Relaxed structures from a DFT study of the fcc Rh(001) / 6.9 N atoms per nm² / fcc Rh(001) junction

They can include metastable forms and reference structures, such as a clean host or a free molecule. Learned potentials proposed many of the starting structures, and made any amorphous part.

The stack (4 N and 80 Rh atoms), relaxed in r2SCAN under constraints:
84
Lattice="7.6016 0 0 0 7.6016 0 0 0 31" pbc="T T F"
Rh 1.9 0 6.5
Rh 5.701 0 6.5
Rh 0 1.9 6.5
Rh 3.801 1.9 6.5
Rh 1.9 3.801 6.5
Rh 5.701 3.801 6.5
Rh 0 5.701 6.5
Rh 3.801 5.701 6.5
Rh 0 0 8.4
Rh 3.801 0 8.4
Rh 1.9 1.9 8.4
Rh 5.701 1.9 8.4
Rh 0 3.801 8.4
Rh 3.801 3.801 8.4
Rh 1.9 5.701 8.4
Rh 5.701 5.701 8.4
Rh 5.699 0.025 10.291
Rh 3.804 1.877 10.285
Rh 7.6 1.914 10.297
Rh 1.882 3.801 10.292
Rh 5.723 3.784 10.28
Rh 0.02 5.7 10.291
Rh 3.778 5.713 10.284
Rh 1.903 7.591 10.296
Rh 3.747 3.724 12.137
Rh 5.765 5.761 12.14
Rh 0.022 0.015 12.198
Rh 1.891 1.883 12.154
Rh 7.585 3.791 12.229
Rh 1.907 5.715 12.237
Rh 3.784 7.598 12.237
Rh 5.711 1.918 12.254
N 4.764 4.727 13.359
Rh 5.705 0.019 14.039
Rh 7.551 5.765 14.133
Rh 1.962 3.762 14.172
Rh 3.84 1.867 14.301
Rh 7.597 1.873 14.274
Rh 1.893 7.531 14.271
Rh 5.782 3.669 14.522
Rh 3.718 5.777 14.511
N 1.918 1.811 14.78
N 0.914 4.767 15.403
N 5.727 7.561 15.938
Rh 5.699 1.871 16.506
Rh 3.841 3.764 16.509
Rh 5.708 5.646 16.487
Rh 0.035 7.573 16.471
Rh 3.802 7.585 16.529
Rh 7.535 3.686 16.59
Rh 1.981 5.756 16.593
Rh 1.921 1.859 16.674
Rh 0.007 1.861 18.496
Rh 3.821 1.89 18.482
Rh 1.938 3.78 18.467
Rh 5.695 3.767 18.474
Rh 0.007 5.663 18.479
Rh 3.821 5.655 18.475
Rh 1.913 7.559 18.499
Rh 5.718 7.558 18.541
Rh 1.916 1.875 20.383
Rh 5.715 1.862 20.389
Rh 0.012 3.764 20.373
Rh 3.817 3.772 20.397
Rh 1.916 5.668 20.377
Rh 5.721 5.662 20.393
Rh 0.014 7.558 20.391
Rh 3.817 7.567 20.387
Rh 0.015 1.865 22.281
Rh 3.816 1.865 22.281
Rh 1.915 3.766 22.281
Rh 5.716 3.766 22.281
Rh 0.015 5.666 22.281
Rh 3.816 5.666 22.281
Rh 1.915 7.567 22.281
Rh 5.716 7.567 22.281
Rh 1.915 1.865 24.181
Rh 5.716 1.865 24.181
Rh 0.015 3.766 24.181
Rh 3.816 3.766 24.181
Rh 1.915 5.666 24.181
Rh 5.716 5.666 24.181
Rh 0.015 7.567 24.181
Rh 3.816 7.567 24.181

The stack (4 N and 80 Rh atoms), relaxed in r2SCAN under constraints:
84
Lattice="7.6016 0 0 0 7.6016 0 0 0 31" pbc="T T F"
Rh 1.9 0 6.5
Rh 5.701 0 6.5
Rh 0 1.9 6.5
Rh 3.801 1.9 6.5
Rh 1.9 3.801 6.5
Rh 5.701 3.801 6.5
Rh 0 5.701 6.5
Rh 3.801 5.701 6.5
Rh 0 0 8.4
Rh 3.801 0 8.4
Rh 1.9 1.9 8.4
Rh 5.701 1.9 8.4
Rh 0 3.801 8.4
Rh 3.801 3.801 8.4
Rh 1.9 5.701 8.4
Rh 5.701 5.701 8.4
Rh 1.887 0.001 10.29
Rh 0.004 1.908 10.304
Rh 3.81 1.897 10.278
Rh 1.911 3.807 10.288
Rh 5.71 3.787 10.295
Rh 3.791 5.7 10.306
Rh 7.599 5.71 10.282
Rh 5.691 7.599 10.298
Rh 0.002 0.005 12.2
Rh 3.793 0.036 12.195
Rh 1.919 1.909 12.196
Rh 5.687 1.901 12.225
Rh 0.004 3.799 12.198
Rh 3.798 3.76 12.188
Rh 1.877 5.698 12.18
Rh 5.719 5.7 12.163
Rh 3.801 5.69 14.002
Rh 1.83 0.084 14.141
Rh 0.067 1.965 14.14
Rh 5.766 3.725 14.141
Rh 7.536 5.768 14.131
Rh 5.624 7.54 14.116
Rh 2.004 3.703 14.166
Rh 3.805 1.886 14.297
N 6.65 0.939 15.349
N 0.941 4.73 15.323
N 2.847 6.673 15.349
N 4.753 4.729 15.375
Rh 1.891 1.884 16.401
Rh 3.692 3.701 16.532
Rh 3.865 0.083 16.558
Rh 5.629 1.964 16.558
Rh 7.531 3.724 16.557
Rh 5.761 5.766 16.567
Rh 0.072 7.538 16.582
Rh 1.895 5.689 16.697
Rh 1.903 0.034 18.503
Rh 5.694 0.003 18.498
Rh 0.009 1.899 18.474
Rh 3.777 1.908 18.502
Rh 1.898 3.758 18.51
Rh 5.692 3.797 18.5
Rh 3.819 5.696 18.518
Rh 7.579 5.698 18.535
Rh 3.809 -0.001 20.408
Rh 1.885 1.895 20.42
Rh 5.692 1.907 20.394
Rh 3.785 3.805 20.41
Rh 7.587 3.785 20.403
Rh 1.905 5.698 20.392
Rh 5.699 5.708 20.416
Rh 0.004 7.597 20.4
Rh 3.796 1.899 22.297
Rh 7.596 1.899 22.297
Rh 1.895 3.799 22.297
Rh 5.696 3.799 22.297
Rh 3.796 5.699 22.297
Rh 7.596 5.699 22.297
Rh 1.895 7.6 22.297
Rh 5.696 7.6 22.297
Rh 1.895 1.899 24.198
Rh 5.696 1.899 24.198
Rh 3.796 3.799 24.198
Rh 7.596 3.799 24.198
Rh 1.895 5.699 24.198
Rh 5.696 5.699 24.198
Rh 3.796 7.6 24.198
Rh 7.596 7.6 24.198

The stack (4 N and 79 Rh atoms), relaxed in r2SCAN under constraints:
83
Lattice="7.6016 0 0 0 7.6016 0 0 0 31" pbc="T T F"
Rh 1.9 0 6.5
Rh 5.701 0 6.5
Rh 0 1.9 6.5
Rh 3.801 1.9 6.5
Rh 1.9 3.801 6.5
Rh 5.701 3.801 6.5
Rh 0 5.701 6.5
Rh 3.801 5.701 6.5
Rh 0 0 8.4
Rh 3.801 0 8.4
Rh 1.9 1.9 8.4
Rh 5.701 1.9 8.4
Rh 0 3.801 8.4
Rh 3.801 3.801 8.4
Rh 1.9 5.701 8.4
Rh 5.701 5.701 8.4
Rh 3.803 1.897 10.285
Rh 7.599 1.895 10.28
Rh 1.899 3.803 10.285
Rh 5.714 3.813 10.291
Rh 0.006 5.695 10.317
Rh 3.806 5.704 10.282
Rh 1.889 7.588 10.291
Rh 5.708 7.595 10.32
Rh 3.773 0 12.19
Rh 1.891 1.903 12.159
Rh 5.702 1.928 12.19
Rh 0.002 3.778 12.181
Rh 3.798 3.81 12.16
Rh 1.923 5.7 12.181
Rh 5.715 5.69 12.221
Rh 0.011 7.587 12.221
Rh 3.771 1.931 13.971
Rh 1.882 3.819 14.018
Rh 1.95 0.008 14.194
Rh 5.656 0.045 14.23
Rh 7.594 2.028 14.225
Rh 5.693 3.751 14.194
Rh 3.674 5.708 14.226
N 0.033 0.111 14.276
N 5.591 5.668 14.274
N 0.881 4.82 15.193
N 3.709 1.993 15.858
Rh 3.715 0.056 16.311
Rh 7.529 0.101 16.322
Rh 1.789 1.991 16.323
Rh 5.645 1.986 16.31
Rh 7.441 3.83 16.342
Rh 3.71 3.912 16.324
Rh 5.6 5.773 16.321
Rh 1.872 5.862 16.342
Rh 5.631 0.07 18.238
Rh 7.5 5.802 18.231
Rh 1.788 0.091 18.273
Rh 3.707 1.993 18.335
Rh 7.505 1.999 18.265
Rh 1.8 3.901 18.277
Rh 5.609 3.913 18.273
Rh 3.702 5.799 18.265
Rh 3.713 0.092 20.167
Rh 7.507 0.09 20.172
Rh 1.804 1.997 20.174
Rh 5.609 1.988 20.167
Rh 3.704 3.897 20.174
Rh 7.504 3.896 20.159
Rh 1.806 5.799 20.159
Rh 5.612 5.796 20.172
Rh 1.807 0.093 22.061
Rh 5.608 0.093 22.061
Rh 3.708 1.993 22.061
Rh 7.509 1.993 22.061
Rh 1.807 3.894 22.061
Rh 5.608 3.894 22.061
Rh 3.708 5.794 22.061
Rh 7.509 5.794 22.061
Rh 3.708 0.093 23.962
Rh 7.509 0.093 23.962
Rh 1.807 1.993 23.962
Rh 5.608 1.993 23.962
Rh 3.708 3.894 23.962
Rh 7.509 3.894 23.962
Rh 1.807 5.794 23.962
Rh 5.608 5.794 23.962

One of the parted halves (4 N and 40 Rh atoms), relaxed in r2SCAN with the first 16 atoms held:
44
Lattice="7.6016 0 0 0 7.6016 0 0 0 31" pbc="T T F"
Rh 1.898 0.011 22.302
Rh 5.698 0.011 22.302
Rh 3.798 1.911 22.302
Rh 7.599 1.911 22.302
Rh 1.898 3.812 22.302
Rh 5.698 3.812 22.302
Rh 3.798 5.712 22.302
Rh 7.599 5.712 22.302
Rh 3.798 0.011 24.202
Rh 7.599 0.011 24.202
Rh 1.898 1.911 24.202
Rh 5.698 1.911 24.202
Rh 3.798 3.812 24.202
Rh 7.599 3.812 24.202
Rh 1.898 5.712 24.202
Rh 5.698 5.712 24.202
N 1.899 0.011 15.87
N 5.7 0.01 15.865
N 1.898 3.811 15.865
N 5.699 3.811 15.87
Rh 0 0.008 16.523
Rh 3.796 0.012 16.523
Rh 1.896 1.915 16.522
Rh 5.702 1.907 16.522
Rh 3.801 3.809 16.522
Rh 7.597 3.813 16.523
Rh 1.9 5.708 16.522
Rh 5.697 5.715 16.522
Rh 1.898 0.01 18.515
Rh 5.699 0.011 18.518
Rh 3.799 1.911 18.547
Rh 7.6 1.911 18.547
Rh 1.899 3.811 18.518
Rh 5.699 3.811 18.515
Rh 3.799 5.712 18.547
Rh 7.599 5.712 18.547
Rh 3.798 0.011 20.405
Rh 7.599 0.01 20.405
Rh 1.898 1.911 20.404
Rh 5.699 1.911 20.403
Rh 3.799 3.811 20.405
Rh 7.599 3.812 20.404
Rh 1.898 5.711 20.403
Rh 5.699 5.712 20.403

One of the parted halves (1 N and 40 Rh atoms), relaxed in r2SCAN with the first 16 atoms held:
41
Lattice="7.6016 0 0 0 7.6016 0 0 0 31" pbc="T T F"
Rh 1.9 0 6.5
Rh 5.701 0 6.5
Rh 0 1.9 6.5
Rh 3.801 1.9 6.5
Rh 1.9 3.801 6.5
Rh 5.701 3.801 6.5
Rh 0 5.701 6.5
Rh 3.801 5.701 6.5
Rh 0 0 8.4
Rh 3.801 0 8.4
Rh 1.9 1.9 8.4
Rh 5.701 1.9 8.4
Rh 0 3.801 8.4
Rh 3.801 3.801 8.4
Rh 1.9 5.701 8.4
Rh 5.701 5.701 8.4
Rh 1.905 0 10.302
Rh 5.698 0 10.302
Rh 0 1.904 10.301
Rh 3.801 1.905 10.301
Rh 1.905 3.801 10.3
Rh 5.697 3.801 10.3
Rh 0 5.698 10.301
Rh 3.801 5.697 10.301
Rh 3.801 3.801 12.145
Rh 0.001 0 12.237
Rh 3.801 0 12.233
Rh 1.888 1.887 12.208
Rh 5.714 1.887 12.207
Rh 0 3.801 12.231
Rh 1.888 5.714 12.207
Rh 5.714 5.714 12.207
Rh 1.906 0 14.03
Rh 5.697 0 14.03
Rh 0 1.906 14.029
Rh 0 5.695 14.03
Rh 3.801 1.905 14.112
Rh 1.907 3.801 14.11
Rh 5.696 3.801 14.111
Rh 3.801 5.697 14.112
N 3.802 3.8 14.783

One of the parted halves (3 N and 40 Rh atoms), relaxed in r2SCAN with the first 16 atoms held:
43
Lattice="7.6016 0 0 0 7.6016 0 0 0 31" pbc="T T F"
Rh 1.898 0.011 22.302
Rh 5.698 0.011 22.302
Rh 3.798 1.911 22.302
Rh 7.599 1.911 22.302
Rh 1.898 3.812 22.302
Rh 5.698 3.812 22.302
Rh 3.798 5.712 22.302
Rh 7.599 5.712 22.302
Rh 3.798 0.011 24.202
Rh 7.599 0.011 24.202
Rh 1.898 1.911 24.202
Rh 5.698 1.911 24.202
Rh 3.798 3.812 24.202
Rh 7.599 3.812 24.202
Rh 1.898 5.712 24.202
Rh 5.698 5.712 24.202
N 1.898 3.811 15.794
N 1.898 0.01 15.866
N 5.699 3.811 15.86
Rh 1.897 1.937 16.507
Rh 0.019 3.811 16.508
Rh 3.777 3.811 16.508
Rh 1.898 5.686 16.508
Rh 0.047 0.01 16.614
Rh 3.749 0.011 16.614
Rh 5.699 1.958 16.614
Rh 5.698 5.665 16.614
Rh 5.699 0.011 18.443
Rh 3.815 1.895 18.519
Rh 7.582 1.895 18.519
Rh 1.898 3.811 18.507
Rh 3.815 5.728 18.519
Rh 7.582 5.728 18.519
Rh 1.898 0.011 18.56
Rh 5.699 3.811 18.559
Rh 0.001 0.011 20.403
Rh 3.794 0.011 20.403
Rh 1.898 1.921 20.4
Rh 5.699 1.915 20.403
Rh 0.007 3.811 20.401
Rh 3.789 3.811 20.401
Rh 1.898 5.702 20.4
Rh 5.699 5.708 20.403

One of the parted halves (2 N and 40 Rh atoms), relaxed in r2SCAN with the first 16 atoms held:
42
Lattice="7.6016 0 0 0 7.6016 0 0 0 31" pbc="T T F"
Rh 1.9 0 6.5
Rh 5.701 0 6.5
Rh 0 1.9 6.5
Rh 3.801 1.9 6.5
Rh 1.9 3.801 6.5
Rh 5.701 3.801 6.5
Rh 0 5.701 6.5
Rh 3.801 5.701 6.5
Rh 0 0 8.4
Rh 3.801 0 8.4
Rh 1.9 1.9 8.4
Rh 5.701 1.9 8.4
Rh 0 3.801 8.4
Rh 3.801 3.801 8.4
Rh 1.9 5.701 8.4
Rh 5.701 5.701 8.4
Rh 1.9 0 10.302
Rh 5.701 0 10.301
Rh 0 1.91 10.297
Rh 3.8 1.91 10.297
Rh 1.9 3.801 10.305
Rh 5.701 3.801 10.304
Rh 0 5.692 10.297
Rh 3.8 5.692 10.297
Rh -0.001 0 12.238
Rh 3.8 0 12.238
Rh 1.9 1.87 12.198
Rh 5.701 1.87 12.198
Rh -0.001 3.801 12.155
Rh 3.8 3.801 12.155
Rh 1.9 5.732 12.198
Rh 5.701 5.732 12.198
Rh 1.899 0 14.026
Rh 5.7 0 14.026
Rh -0.001 1.948 14.094
Rh 3.8 1.948 14.094
Rh 3.8 5.654 14.094
Rh 7.601 5.653 14.094
Rh 1.9 3.801 14.204
Rh 5.7 3.801 14.204
N 0 3.801 14.864
N 3.801 3.801 14.864

One of the parted halves (2 N and 40 Rh atoms), relaxed in r2SCAN with the first 16 atoms held:
42
Lattice="7.6016 0 0 0 7.6016 0 0 0 31" pbc="T T F"
Rh 1.898 0.011 22.302
Rh 5.698 0.011 22.302
Rh 3.798 1.911 22.302
Rh 7.599 1.911 22.302
Rh 1.898 3.812 22.302
Rh 5.698 3.812 22.302
Rh 3.798 5.712 22.302
Rh 7.599 5.712 22.302
Rh 3.798 0.011 24.202
Rh 7.599 0.011 24.202
Rh 1.898 1.911 24.202
Rh 5.698 1.911 24.202
Rh 3.798 3.812 24.202
Rh 7.599 3.812 24.202
Rh 1.898 5.712 24.202
Rh 5.698 5.712 24.202
N 1.898 0.01 15.84
N 1.898 3.812 15.84
Rh 1.898 1.91 16.495
Rh 1.898 5.71 16.495
Rh 0.045 0.01 16.609
Rh 3.75 0.01 16.608
Rh 0.045 3.81 16.608
Rh 3.751 3.81 16.609
Rh 5.699 1.91 16.677
Rh 5.699 5.711 16.677
Rh 1.898 0.01 18.547
Rh 5.699 0.01 18.465
Rh 3.828 1.91 18.504
Rh 7.57 1.91 18.504
Rh 1.898 3.811 18.547
Rh 5.699 3.811 18.465
Rh 3.828 5.711 18.504
Rh 7.569 5.711 18.504
Rh 0.007 0.01 20.406
Rh 3.789 0.01 20.406
Rh 1.898 1.911 20.396
Rh 5.699 1.911 20.402
Rh 0.007 3.811 20.406
Rh 3.789 3.811 20.406
Rh 1.898 5.712 20.396
Rh 5.699 5.711 20.401

One of the parted halves (40 Rh atoms), relaxed in r2SCAN with the first 16 atoms held:
40
Lattice="7.6016 0 0 0 7.6016 0 0 0 31" pbc="T T F"
Rh 1.9 0 6.5
Rh 5.701 0 6.5
Rh 0 1.9 6.5
Rh 3.801 1.9 6.5
Rh 1.9 3.801 6.5
Rh 5.701 3.801 6.5
Rh 0 5.701 6.5
Rh 3.801 5.701 6.5
Rh 0 0 8.4
Rh 3.801 0 8.4
Rh 1.9 1.9 8.4
Rh 5.701 1.9 8.4
Rh 0 3.801 8.4
Rh 3.801 3.801 8.4
Rh 1.9 5.701 8.4
Rh 5.701 5.701 8.4
Rh 1.9 0 10.299
Rh 5.701 0 10.299
Rh 0 1.9 10.299
Rh 3.801 1.901 10.299
Rh 1.901 3.801 10.299
Rh 5.701 3.801 10.299
Rh 0 5.701 10.299
Rh 3.801 5.701 10.299
Rh 0 0 12.22
Rh 3.801 0 12.221
Rh 1.9 1.901 12.221
Rh 5.701 1.901 12.22
Rh 0 3.801 12.22
Rh 3.801 3.801 12.221
Rh 1.9 5.701 12.221
Rh 5.701 5.701 12.221
Rh 1.9 0 14.032
Rh 5.702 0 14.032
Rh 0 1.901 14.032
Rh 3.801 1.901 14.032
Rh 1.9 3.801 14.032
Rh 5.701 3.801 14.032
Rh 0 5.701 14.032
Rh 3.801 5.701 14.032

One of the parted halves (4 N and 40 Rh atoms), relaxed in r2SCAN with the first 16 atoms held:
44
Lattice="7.6016 0 0 0 7.6016 0 0 0 31" pbc="T T F"
Rh 1.898 0.011 22.302
Rh 5.698 0.011 22.302
Rh 3.798 1.911 22.302
Rh 7.599 1.911 22.302
Rh 1.898 3.812 22.302
Rh 5.698 3.812 22.302
Rh 3.798 5.712 22.302
Rh 7.599 5.712 22.302
Rh 3.798 0.011 24.202
Rh 7.599 0.011 24.202
Rh 1.898 1.911 24.202
Rh 5.698 1.911 24.202
Rh 3.798 3.812 24.202
Rh 7.599 3.812 24.202
Rh 1.898 5.712 24.202
Rh 5.698 5.712 24.202
N 3.799 1.912 15.869
N 7.6 1.911 15.869
N 3.798 5.712 15.869
N 7.599 5.712 15.869
Rh 3.799 0.015 16.523
Rh 7.6 0.007 16.523
Rh 1.895 1.911 16.524
Rh 5.703 1.911 16.524
Rh 3.799 3.808 16.523
Rh 7.599 3.815 16.524
Rh 1.902 5.712 16.524
Rh 5.695 5.712 16.524
Rh 1.898 0.011 18.548
Rh 5.699 0.011 18.548
Rh 3.798 1.911 18.517
Rh 7.599 1.911 18.517
Rh 1.898 3.812 18.548
Rh 5.699 3.812 18.548
Rh 3.798 5.712 18.517
Rh 7.599 5.712 18.517
Rh 3.798 0.011 20.404
Rh 7.599 0.01 20.404
Rh 1.898 1.911 20.405
Rh 5.699 1.911 20.405
Rh 3.798 3.811 20.404
Rh 7.599 3.812 20.404
Rh 1.898 5.712 20.405
Rh 5.698 5.712 20.405

One of the parted halves (1 N and 40 Rh atoms), relaxed in r2SCAN with the first 16 atoms held:
41
Lattice="7.6016 0 0 0 7.6016 0 0 0 31" pbc="T T F"
Rh 1.9 0 6.5
Rh 5.701 0 6.5
Rh 0 1.9 6.5
Rh 3.801 1.9 6.5
Rh 1.9 3.801 6.5
Rh 5.701 3.801 6.5
Rh 0 5.701 6.5
Rh 3.801 5.701 6.5
Rh 0 0 8.4
Rh 3.801 0 8.4
Rh 1.9 1.9 8.4
Rh 5.701 1.9 8.4
Rh 0 3.801 8.4
Rh 3.801 3.801 8.4
Rh 1.9 5.701 8.4
Rh 5.701 5.701 8.4
Rh 0.004 1.9 10.301
Rh 3.797 1.9 10.302
Rh 1.901 3.805 10.301
Rh 5.702 3.805 10.301
Rh 0.004 5.701 10.3
Rh 3.797 5.701 10.3
Rh 1.9 7.597 10.301
Rh 5.701 7.598 10.301
Rh 1.901 5.701 12.144
Rh 3.814 0.013 12.207
Rh 7.589 0.013 12.207
Rh 1.901 1.9 12.232
Rh 5.702 1.9 12.237
Rh 3.814 3.787 12.207
Rh 7.589 3.788 12.207
Rh 5.702 5.701 12.231
Rh 0.006 1.901 14.029
Rh 3.797 1.9 14.029
Rh 5.702 3.807 14.029
Rh 5.701 7.595 14.029
Rh 1.901 3.804 14.111
Rh 0.008 5.701 14.11
Rh 3.795 5.701 14.11
Rh 1.901 7.597 14.111
N 1.9 5.701 14.784

One of the parted halves (3 N and 40 Rh atoms), relaxed in r2SCAN with the first 16 atoms held:
43
Lattice="7.6016 0 0 0 7.6016 0 0 0 31" pbc="T T F"
Rh 1.898 0.011 22.302
Rh 5.698 0.011 22.302
Rh 3.798 1.911 22.302
Rh 7.599 1.911 22.302
Rh 1.898 3.812 22.302
Rh 5.698 3.812 22.302
Rh 3.798 5.712 22.302
Rh 7.599 5.712 22.302
Rh 3.798 0.011 24.202
Rh 7.599 0.011 24.202
Rh 1.898 1.911 24.202
Rh 5.698 1.911 24.202
Rh 3.798 3.812 24.202
Rh 7.599 3.812 24.202
Rh 1.898 5.712 24.202
Rh 5.698 5.712 24.202
N 7.599 1.911 15.795
N 3.799 1.912 15.861
N 7.599 5.711 15.867
Rh 7.599 0.035 16.509
Rh 1.875 1.911 16.509
Rh 5.722 1.911 16.509
Rh 7.599 3.787 16.508
Rh 3.798 0.059 16.614
Rh 3.798 3.763 16.614
Rh 1.85 5.712 16.614
Rh 5.746 5.712 16.614
Rh 3.798 5.712 18.444
Rh 7.599 1.911 18.507
Rh 1.914 3.828 18.519
Rh 5.682 3.828 18.519
Rh 1.914 7.596 18.519
Rh 5.682 7.596 18.519
Rh 3.798 1.911 18.56
Rh 7.599 5.712 18.56
Rh 3.798 0.015 20.404
Rh 7.599 0.02 20.4
Rh 1.888 1.911 20.402
Rh 5.708 1.911 20.402
Rh 3.798 3.808 20.403
Rh 7.599 3.802 20.4
Rh 1.894 5.712 20.404
Rh 5.702 5.712 20.403

One of the parted halves (2 N and 40 Rh atoms), relaxed in r2SCAN with the first 16 atoms held:
42
Lattice="7.6016 0 0 0 7.6016 0 0 0 31" pbc="T T F"
Rh 1.9 0 6.5
Rh 5.701 0 6.5
Rh 0 1.9 6.5
Rh 3.801 1.9 6.5
Rh 1.9 3.801 6.5
Rh 5.701 3.801 6.5
Rh 0 5.701 6.5
Rh 3.801 5.701 6.5
Rh 0 0 8.4
Rh 3.801 0 8.4
Rh 1.9 1.9 8.4
Rh 5.701 1.9 8.4
Rh 0 3.801 8.4
Rh 3.801 3.801 8.4
Rh 1.9 5.701 8.4
Rh 5.701 5.701 8.4
Rh 1.901 0 10.304
Rh 5.701 0 10.305
Rh 0 1.89 10.297
Rh 3.801 1.891 10.297
Rh 1.9 3.801 10.302
Rh 5.701 3.801 10.301
Rh 0 5.711 10.297
Rh 3.801 5.711 10.297
Rh 0 0 12.155
Rh 3.801 0 12.155
Rh 1.9 1.93 12.198
Rh 5.701 1.93 12.198
Rh 0 3.8 12.238
Rh 3.801 3.8 12.238
Rh 1.9 5.67 12.198
Rh 5.701 5.67 12.198
Rh 1.9 3.8 14.026
Rh 5.701 3.8 14.026
Rh -0.001 1.852 14.094
Rh 3.8 1.852 14.094
Rh -0.001 5.748 14.094
Rh 3.8 5.749 14.094
Rh 1.9 0 14.204
Rh 5.701 0 14.204
N 3.801 0 14.864
N 0 7.601 14.863

One of the parted halves (2 N and 40 Rh atoms), relaxed in r2SCAN with the first 16 atoms held:
42
Lattice="7.6016 0 0 0 7.6016 0 0 0 31" pbc="T T F"
Rh 1.898 0.011 22.302
Rh 5.698 0.011 22.302
Rh 3.798 1.911 22.302
Rh 7.599 1.911 22.302
Rh 1.898 3.812 22.302
Rh 5.698 3.812 22.302
Rh 3.798 5.712 22.302
Rh 7.599 5.712 22.302
Rh 3.798 0.011 24.202
Rh 7.599 0.011 24.202
Rh 1.898 1.911 24.202
Rh 5.698 1.911 24.202
Rh 3.798 3.812 24.202
Rh 7.599 3.812 24.202
Rh 1.898 5.712 24.202
Rh 5.698 5.712 24.202
N 3.799 1.911 15.839
N 3.797 5.713 15.839
Rh 3.798 0.011 16.494
Rh 3.798 3.811 16.494
Rh 1.945 1.911 16.608
Rh 5.651 1.911 16.607
Rh 1.946 5.712 16.607
Rh 5.651 5.712 16.608
Rh 7.599 0.01 16.676
Rh 7.599 3.812 16.676
Rh 1.868 0.011 18.504
Rh 5.728 0.011 18.504
Rh 3.798 1.911 18.546
Rh 7.599 1.911 18.465
Rh 1.868 3.811 18.504
Rh 5.728 3.812 18.503
Rh 3.798 5.712 18.546
Rh 7.598 5.712 18.465
Rh 3.798 0.011 20.395
Rh 7.599 0.011 20.401
Rh 1.907 1.911 20.406
Rh 5.689 1.911 20.406
Rh 3.798 3.811 20.395
Rh 7.599 3.812 20.401
Rh 1.907 5.712 20.406
Rh 5.689 5.712 20.406
